Relaxed surfaces of MnGeO4 (Pmmm)

Miller indices refer to the conventional cell with roughly a = 6.2 Å, b = 6.2 Å, c = 2.9 Å. A slab's termination, or an adsorbate's site, needn't be the most stable one. Unless it was free, the lattice is the bulk crystal's, which may come from another functional.

A (100) slab (16 Ge, 16 Mn and 64 O atoms), relaxed in r2SCAN with the first 40 atoms held:
96
Lattice="6.8505 0 0 2.0545 10.411 0 0 0 26.0434" pbc="T T F"
Mn 0.002 0.002 11.462
Mn 3.421 0 11.462
O 5.155 0.789 11.462
O 0.497 1.813 11.462
Mn 2.231 2.603 11.462
Mn 5.649 2.601 11.462
O 3.949 3.401 11.462
O 6.155 4.408 11.462
Mn 4.455 5.208 11.462
Mn 7.873 5.205 11.462
O 2.757 5.995 11.462
O 4.949 7.019 11.462
Mn 3.251 7.806 11.462
Mn 6.683 7.809 11.462
O 8.402 8.606 11.462
O 3.757 9.613 11.462
O 2.826 1.301 12.673
O 1.627 3.904 12.675
O 7.278 6.507 12.673
O 6.079 9.11 12.675
O 0.004 0.001 13.369
O 5.648 2.602 13.369
O 4.456 5.206 13.369
O 3.25 7.807 13.369
O 4.523 0.506 14.577
Ge 2.826 1.301 14.577
Ge 6.251 1.301 14.577
O 1.129 2.097 14.577
O 3.322 3.108 14.577
Ge 1.627 3.904 14.577
Ge 5.052 3.904 14.577
O 6.782 4.7 14.577
O 2.125 5.711 14.577
Ge 3.853 6.507 14.577
Ge 7.278 6.507 14.577
O 5.581 7.303 14.577
O 7.775 8.313 14.577
Ge 2.654 9.11 14.577
Ge 6.079 9.11 14.577
O 4.384 9.906 14.577
O 0 0 7.123
O 5.652 2.603 7.123
O 4.452 5.205 7.123
O 3.254 7.808 7.123
O 4.475 0.483 8.185
Ge 6.251 1.301 8.197
O 1.177 2.12 8.185
O 3.274 3.086 8.183
Ge 5.052 3.904 8.197
O 6.83 4.722 8.183
O 2.077 5.689 8.185
Ge 3.853 6.507 8.197
O 5.629 7.325 8.185
O 7.727 8.291 8.183
Ge 2.654 9.11 8.197
O 4.432 9.928 8.183
Ge 2.826 1.301 8.458
Ge 1.627 3.904 8.46
Ge 7.278 6.507 8.458
Ge 6.079 9.11 8.46
O 0.006 0.002 9.559
O 5.646 2.601 9.559
O 4.458 5.207 9.559
O 3.248 7.806 9.559
O 2.826 1.301 10.249
O 1.627 3.904 10.249
O 7.278 6.507 10.249
O 6.079 9.11 10.249
O 0.002 0 15.8
O 5.65 2.603 15.8
O 4.454 5.205 15.8
O 3.251 7.809 15.8
O 2.826 1.301 16.445
O 1.627 3.904 16.444
O 7.278 6.507 16.445
O 6.079 9.11 16.444
Mn 6.85 0.003 17.616
Mn 5.652 2.6 17.616
Mn 4.452 5.208 17.616
Mn 3.254 7.806 17.616
Mn 2.227 2.609 17.747
Mn 1.026 5.199 17.747
Mn 6.68 7.815 17.747
Mn 5.479 10.405 17.747
O 5.188 0.805 17.828
O 0.463 1.798 17.828
O 3.982 3.418 17.831
O 6.122 4.391 17.831
O 2.79 6.011 17.828
O 4.916 7.003 17.828
O 8.435 8.623 17.831
O 3.723 9.596 17.831
O 2.826 1.301 18.84
O 7.278 6.507 18.84
O 1.627 3.904 18.869
O 6.079 9.11 18.869

A (010) slab (16 Ge, 16 Mn and 64 O atoms), relaxed in r2SCAN with the first 40 atoms held:
96
Lattice="8.4643 0 0 -0.703 8.4351 0 0 0 26.0338" pbc="T T F"
Mn 0.001 0.001 11.457
O 3.344 0.819 11.463
Ge 5.203 1.055 11.459
O 7.061 1.291 11.456
Mn 1.94 2.109 11.462
O 5.284 2.927 11.456
Ge 7.143 3.164 11.459
O 0.538 3.401 11.463
Mn 3.882 4.219 11.457
O 7.225 5.036 11.463
Ge 0.619 5.272 11.459
O 2.478 5.508 11.456
Mn 5.821 6.326 11.462
O 0.7 7.144 11.456
Ge 2.56 7.381 11.459
O 4.419 7.618 11.463
O 0.966 1.05 12.669
O 2.914 3.167 12.672
O 4.847 5.268 12.669
O 6.794 7.384 12.672
O 5.203 1.055 13.364
O 7.143 3.164 13.362
O 0.619 5.273 13.364
O 2.56 7.381 13.362
Ge 4.233 0.001 14.571
O 7.573 0.822 14.571
Mn 0.972 1.056 14.575
O 2.832 1.29 14.571
Ge 6.173 2.11 14.571
O 1.05 2.929 14.571
Mn 2.91 3.163 14.566
O 4.774 3.397 14.571
Ge -0.351 4.218 14.571
O 2.989 5.039 14.571
Mn 4.853 5.274 14.575
O 6.713 5.507 14.571
Ge 1.59 6.327 14.571
O 4.931 7.147 14.571
Mn 6.791 7.38 14.566
O 0.19 7.615 14.571
O 5.203 1.055 7.14
O 7.145 3.166 7.141
O 0.619 5.273 7.14
O 2.562 7.384 7.141
Ge 4.234 0.002 8.237
O 7.609 0.79 8.25
O 2.798 1.321 8.244
Ge 6.174 2.11 8.232
O 1.084 2.898 8.244
O 4.739 3.431 8.25
Ge -0.35 4.22 8.237
O 3.026 5.008 8.25
O 6.679 5.539 8.244
Ge 1.59 6.328 8.232
O 4.965 7.116 8.244
O 0.155 7.649 8.25
Mn 0.971 1.056 8.452
Mn 2.914 3.166 8.455
Mn 4.852 5.273 8.452
Mn 6.794 7.384 8.455
O 5.203 1.055 9.579
O 7.144 3.164 9.581
O 0.619 5.272 9.579
O 2.56 7.382 9.581
O 0.979 1.064 10.247
O 2.91 3.162 10.244
O 4.86 5.282 10.247
O 6.79 7.38 10.244
O 5.202 1.054 15.796
O 7.143 3.164 15.795
O 0.619 5.272 15.796
O 2.56 7.381 15.795
O 0.968 1.052 16.454
O 2.916 3.169 16.457
O 4.849 5.27 16.454
O 6.797 7.386 16.457
Ge 5.202 1.054 17.595
Ge 7.142 3.162 17.596
Ge 0.618 5.271 17.595
Ge 2.558 7.38 17.596
Mn 0 0 17.767
Mn 1.932 2.1 17.773
Mn 3.88 4.217 17.767
Mn 5.813 6.318 17.773
O 3.375 0.785 17.869
O 7.028 1.322 17.871
O 5.318 2.896 17.871
O 0.502 3.428 17.869
O 7.256 5.002 17.869
O 2.444 5.54 17.871
O 0.734 7.113 17.871
O 4.383 7.646 17.869
O 2.908 3.161 18.85
O 6.789 7.378 18.85
O 0.969 1.053 18.881
O 4.85 5.271 18.881

A (110) slab (24 Ge, 24 Mn and 96 O atoms), relaxed in r2SCAN with the first 64 atoms held:
144
Lattice="9.2585 0 0 3.547 10.9 0 0 0 26.9996" pbc="T T F"
O 3.82 0.268 11.056
O 8.894 1.626 11.053
O 4.706 2.982 11.054
O 9.782 4.35 11.052
O 5.594 5.718 11.056
O 10.668 7.076 11.053
O 6.479 8.432 11.054
O 11.556 9.8 11.052
O 6.362 0.942 11.543
O 2.171 2.307 11.542
O 7.244 3.67 11.548
O 3.059 5.032 11.543
O 8.136 6.392 11.543
O 3.944 7.757 11.542
O 9.018 9.12 11.548
O 4.832 10.482 11.543
Mn 2.546 0.677 12.396
Ge 7.616 2.042 12.399
Mn 3.428 3.407 12.402
Ge 8.503 4.767 12.399
Mn 4.319 6.127 12.396
Ge 9.389 7.492 12.399
Mn 5.201 8.857 12.402
Ge 10.276 10.217 12.399
O 7.987 0.414 13.25
O 9.761 5.864 13.25
O 3.802 1.777 13.256
O 8.87 3.142 13.255
O 4.688 4.502 13.255
O 5.576 7.227 13.256
O 10.643 8.592 13.255
O 6.461 9.952 13.255
O 1.268 1.102 13.744
O 6.337 2.458 13.745
O 2.153 3.816 13.742
O 7.223 5.184 13.746
O 3.041 6.552 13.744
O 8.111 7.908 13.745
O 3.926 9.266 13.742
O 8.997 10.634 13.746
Ge 5.082 1.36 14.6
Mn 0.894 2.723 14.602
Ge 5.969 4.085 14.6
Mn 1.785 5.448 14.598
Ge 6.855 6.81 14.6
Mn 2.667 8.172 14.602
Ge 7.742 9.535 14.6
Mn 3.559 10.898 14.598
O 3.826 0.262 15.455
O 8.896 1.619 15.456
O 4.714 2.987 15.454
O 9.784 4.354 15.458
O 5.6 5.712 15.455
O 10.67 7.069 15.456
O 6.488 8.437 15.454
O 11.558 9.804 15.458
O 6.361 0.944 15.944
O 2.176 2.307 15.95
O 7.249 3.668 15.945
O 3.068 5.029 15.945
O 8.135 6.394 15.944
O 3.95 7.757 15.95
O 9.023 9.118 15.945
O 4.841 10.479 15.945
O 2.429 2.225 7.022
O 3.32 4.949 7.019
O 4.203 7.675 7.022
O 5.094 10.399 7.019
O 6.499 0.898 7.144
O 7.373 3.625 7.135
O 8.272 6.348 7.144
O 9.146 9.075 7.135
Ge 2.467 0.706 8.007
Mn 7.532 2.073 8.048
Ge 3.353 3.432 8.006
Mn 8.415 4.796 8.047
Ge 4.241 6.156 8.007
Mn 9.305 7.523 8.048
Ge 5.127 8.882 8.006
Mn 10.188 10.246 8.047
O 8.095 0.379 8.779
O 3.923 1.737 8.78
O 8.98 3.104 8.784
O 4.798 4.465 8.791
O 9.869 5.829 8.779
O 5.696 7.187 8.78
O 10.753 8.554 8.784
O 6.572 9.915 8.791
O 1.303 1.084 9.366
O 6.381 2.455 9.38
O 2.19 3.808 9.365
O 7.26 5.166 9.375
O 3.077 6.534 9.366
O 8.154 7.905 9.38
O 3.964 9.258 9.365
O 9.033 10.616 9.375
Ge 9.242 0.006 10.187
Mn 5.071 1.36 10.198
Ge 10.131 2.73 10.191
Mn 5.956 4.087 10.204
Ge 11.015 5.456 10.187
Mn 6.844 6.81 10.198
Ge 11.904 8.18 10.191
Mn 7.729 9.537 10.204
Ge 2.533 0.683 16.793
Mn 7.611 2.048 16.812
Ge 3.42 3.407 16.792
Mn 8.499 4.769 16.808
Ge 4.306 6.133 16.793
Mn 9.384 7.498 16.812
Ge 5.194 8.857 16.792
Mn 10.272 10.219 16.808
O 8.026 0.406 17.644
O 3.858 1.759 17.609
O 8.913 3.127 17.645
O 4.746 4.481 17.607
O 9.8 5.856 17.644
O 5.631 7.209 17.609
O 10.686 8.577 17.645
O 6.52 9.931 17.607
O 1.389 1.055 18.218
O 6.448 2.42 18.194
O 2.275 3.782 18.217
O 7.355 5.147 18.217
O 3.163 6.505 18.218
O 8.221 7.87 18.194
O 4.048 9.232 18.217
O 9.128 10.597 18.217
Mn 5.024 1.377 18.942
Mn 5.907 4.1 18.942
Mn 6.798 6.827 18.942
Mn 7.68 9.55 18.942
Ge 9.185 0.026 19.003
Ge 10.076 2.751 19.004
Ge 10.959 5.476 19.003
Ge 11.849 8.201 19.004
O 3.993 0.206 19.847
O 5.766 5.656 19.847
O 4.872 2.936 19.859
O 6.646 8.386 19.859
O 9.145 1.547 19.985
O 10.031 4.271 19.986
O 10.919 6.997 19.985
O 11.805 9.721 19.986

A (210) slab (32 Ge, 32 Mn and 128 O atoms), relaxed in r2SCAN with the first 80 atoms held:
192
Lattice="11.4626 0 0 0.0014 13.9159 0 0 0 27.045" pbc="T T F"
O 1.44 4.482 11.317
O 4.295 4.48 11.316
O 7.171 4.482 11.317
O 10.026 4.48 11.316
O 0 2.24 11.549
O 5.732 2.24 11.549
O 2.866 2.239 11.55
O 8.597 2.239 11.55
Mn 0.002 5.561 11.857
Mn 2.865 5.567 11.86
Mn 5.733 5.561 11.857
Mn 8.597 5.567 11.86
Ge 1.434 12.522 11.858
Ge 4.3 12.522 11.858
Ge 7.165 12.522 11.858
Ge 10.031 12.522 11.858
O 0.001 8.889 12.167
O 2.867 8.888 12.168
O 5.732 8.889 12.167
O 8.598 8.888 12.168
O 1.427 6.646 12.4
O 4.303 6.648 12.401
O 7.158 6.646 12.4
O 10.035 6.648 12.401
O 1.433 0.309 12.711
O 4.299 0.307 12.71
O 7.165 0.309 12.711
O 10.03 0.307 12.71
O 0.002 11.985 12.94
O 2.866 11.978 12.937
O 5.733 11.985 12.94
O 8.598 11.978 12.937
Mn 4.298 8.342 13.249
Mn 10.029 8.342 13.249
Ge 0 1.388 13.251
Ge 2.866 1.388 13.251
Ge 5.732 1.388 13.251
Ge 8.597 1.388 13.251
Mn 1.435 8.35 13.253
Mn 7.167 8.35 13.253
O 0 4.707 13.562
O 2.867 4.714 13.565
O 5.731 4.707 13.562
O 8.598 4.714 13.565
O 1.433 2.469 13.792
O 4.299 2.467 13.791
O 7.165 2.469 13.792
O 10.03 2.467 13.791
O 1.43 10.044 14.101
O 4.306 10.046 14.102
O 7.161 10.044 14.101
O 10.037 10.046 14.102
O 0.001 7.803 14.335
O 2.867 7.804 14.334
O 5.732 7.803 14.335
O 8.598 7.804 14.334
Ge 1.434 4.17 14.643
Ge 4.299 4.17 14.643
Ge 7.165 4.17 14.643
Ge 10.03 4.17 14.643
Mn 0 11.131 14.645
Mn 2.868 11.125 14.642
Mn 5.732 11.131 14.645
Mn 8.599 11.125 14.642
O 0 0.536 14.953
O 2.866 0.537 14.952
O 5.732 0.536 14.953
O 8.597 0.537 14.952
O 1.438 12.212 15.186
O 4.294 12.21 15.185
O 7.17 12.212 15.186
O 10.025 12.21 15.185
O 1.434 5.871 15.495
O 4.3 5.873 15.496
O 7.165 5.871 15.495
O 10.031 5.873 15.496
O 0 3.626 15.722
O 2.867 3.633 15.725
O 5.731 3.626 15.722
O 8.598 3.633 15.725
O 1.432 3.112 6.942
O 4.298 3.114 6.941
O 7.163 3.112 6.942
O 10.029 3.114 6.941
Ge 2.865 3.968 7.668
Ge 5.731 3.97 7.666
Ge 8.596 3.968 7.668
Ge 11.462 3.97 7.666
O 1.433 5.216 8.032
O 4.298 5.215 8.033
O 7.164 5.216 8.032
O 10.029 5.215 8.033
O 0 7.494 7.986
O 2.866 7.491 7.99
O 5.732 7.494 7.986
O 8.597 7.491 7.99
O 1.434 12.994 8.459
O 4.302 13.002 8.47
O 7.165 12.994 8.459
O 10.034 13.002 8.47
Ge 1.432 6.887 8.888
Ge 4.3 6.887 8.888
Ge 7.163 6.887 8.888
Ge 10.032 6.887 8.888
Mn 0.007 13.876 9.135
Mn 2.87 13.878 9.135
Mn 5.738 13.876 9.135
Mn 8.602 13.878 9.135
O 0 3.327 9.387
O 2.863 3.33 9.388
O 5.731 3.327 9.387
O 8.595 3.33 9.388
O 4.293 1.157 9.533
O 10.024 1.157 9.533
O 1.436 1.15 9.558
O 7.167 1.15 9.558
O 1.434 8.823 9.78
O 4.299 8.825 9.779
O 7.165 8.823 9.78
O 10.031 8.825 9.779
O 0 6.415 10.159
O 2.867 6.424 10.168
O 5.731 6.415 10.159
O 8.598 6.424 10.168
Mn 1.43 2.775 10.467
Mn 4.298 2.78 10.47
Mn 7.161 2.775 10.467
Mn 10.03 2.78 10.47
Ge 0.001 9.665 10.549
Ge 2.867 9.665 10.549
Ge 5.732 9.665 10.549
Ge 8.598 9.665 10.549
O 0.003 13.08 10.776
O 2.867 13.078 10.775
O 5.734 13.08 10.776
O 8.598 13.078 10.775
O 1.434 10.882 10.884
O 4.3 10.883 10.886
O 7.165 10.882 10.884
O 10.031 10.883 10.886
Ge 0.001 6.914 16.068
Ge 2.867 6.919 16.069
Ge 5.732 6.914 16.068
Ge 8.598 6.919 16.069
Mn 1.438 13.849 16.073
Mn 7.169 13.849 16.073
Mn 4.299 13.856 16.078
Mn 10.03 13.856 16.078
O 0.002 10.377 16.36
O 2.866 10.373 16.357
O 5.733 10.377 16.36
O 8.597 10.373 16.357
O 1.433 8.032 16.581
O 4.301 8.033 16.581
O 7.164 8.032 16.581
O 10.032 8.033 16.581
O 1.478 1.629 17.048
O 7.209 1.629 17.048
O 4.26 1.622 17.064
O 9.991 1.622 17.064
O 2.869 13.342 17.085
O 8.601 13.342 17.085
O 0.002 13.385 17.077
O 5.733 13.385 17.077
Mn 2.868 2.777 17.336
Mn 8.6 2.777 17.336
Mn 0.005 2.733 17.444
Mn 5.736 2.733 17.444
Ge 1.433 9.657 17.442
Ge 4.301 9.657 17.442
Ge 7.164 9.657 17.442
Ge 10.032 9.657 17.442
O 0.001 6.113 17.745
O 2.866 6.123 17.749
O 5.733 6.113 17.745
O 8.597 6.123 17.749
O 1.455 3.717 18.181
O 4.274 3.726 18.178
O 7.186 3.717 18.181
O 10.005 3.726 18.178
O 0.001 9.487 18.543
O 2.867 9.493 18.541
O 5.732 9.487 18.543
O 8.598 9.493 18.541
Mn 1.434 5.422 18.838
Mn 4.297 5.421 18.838
Mn 7.165 5.422 18.838
Mn 10.028 5.421 18.838
O 0 5.187 19.913
O 2.863 5.224 19.912
O 5.731 5.187 19.913
O 8.595 5.224 19.912
